Relaxed crystal structures

AgAuS (C2/m), relaxed in r2SCAN+rVV10:
{"group": "C2/m", "cell": {"a": 9.998, "b": 13.566, "c": 8.662, "beta": 125.64}, "sites": [["Au", "2a", 0, 0, 0], ["Au", "2b", 0, 0.5, 0], ["Au", "4f", 0.25, 0.25, 0.5], ["Au", "8j", 0.1454, 0.14, 0.7537], ["Ag", "4i", 0.2749, 0, 0.5494], ["Ag", "4h", 0, 0.3707, 0.5], ["Ag", "8j", 0.5463, 0.1858, 0.8635], ["S", "4i", -0.0032, 0, 0.2653], ["S", "4i", 0.5702, 0, 0.7827], ["S", "8j", 0.2828, 0.2854, 0.7842]]}

AgAuS (C2/m), relaxed in r2SCAN+rVV10:
{"group": "C2/m", "cell": {"a": 9.814, "b": 13.631, "c": 8.921, "beta": 126.81}, "sites": [["Au", "2a", 0, 0, 0], ["Au", "2b", 0, 0.5, 0], ["Ag", "4f", 0.25, 0.25, 0.5], ["Au", "8j", 0.1366, 0.1406, 0.747], ["Au", "4i", 0.2825, 0, 0.5293], ["Ag", "4h", 0, 0.3652, 0.5], ["Ag", "8j", 0.5495, 0.1852, 0.868], ["S", "4i", 0.0021, 0, 0.262], ["S", "4i", 0.5665, 0, 0.7875], ["S", "8j", 0.2811, 0.2843, 0.7845]]}

TlAgS (P213), relaxed in r2SCAN+rVV10:
{"group": "P2_13", "cell": {"a": 6.659}, "sites": [["Tl", "4a", 0.0996, 0.0996, 0.0996], ["Ag", "4a", 0.3714, 0.3714, 0.3714], ["S", "4a", 0.8087, 0.8087, 0.8087]]}

TlAuS (Pnma), relaxed in r2SCAN+rVV10:
{"group": "Pnma", "cell": {"a": 9.296, "b": 4.371, "c": 7.01}, "sites": [["Tl", "4c", -0.0005, 0.25, 0.7232], ["Au", "4c", 0.2272, 0.25, 0.0595], ["S", "4c", 0.2912, 0.25, 0.4197]]}

TlCuS (P213), relaxed in r2SCAN+rVV10:
{"group": "P2_13", "cell": {"a": 6.3}, "sites": [["Tl", "4a", 0.1153, 0.1153, 0.1153], ["Cu", "4a", 0.3803, 0.3803, 0.3803], ["S", "4a", 0.8343, 0.8343, 0.8343]]}
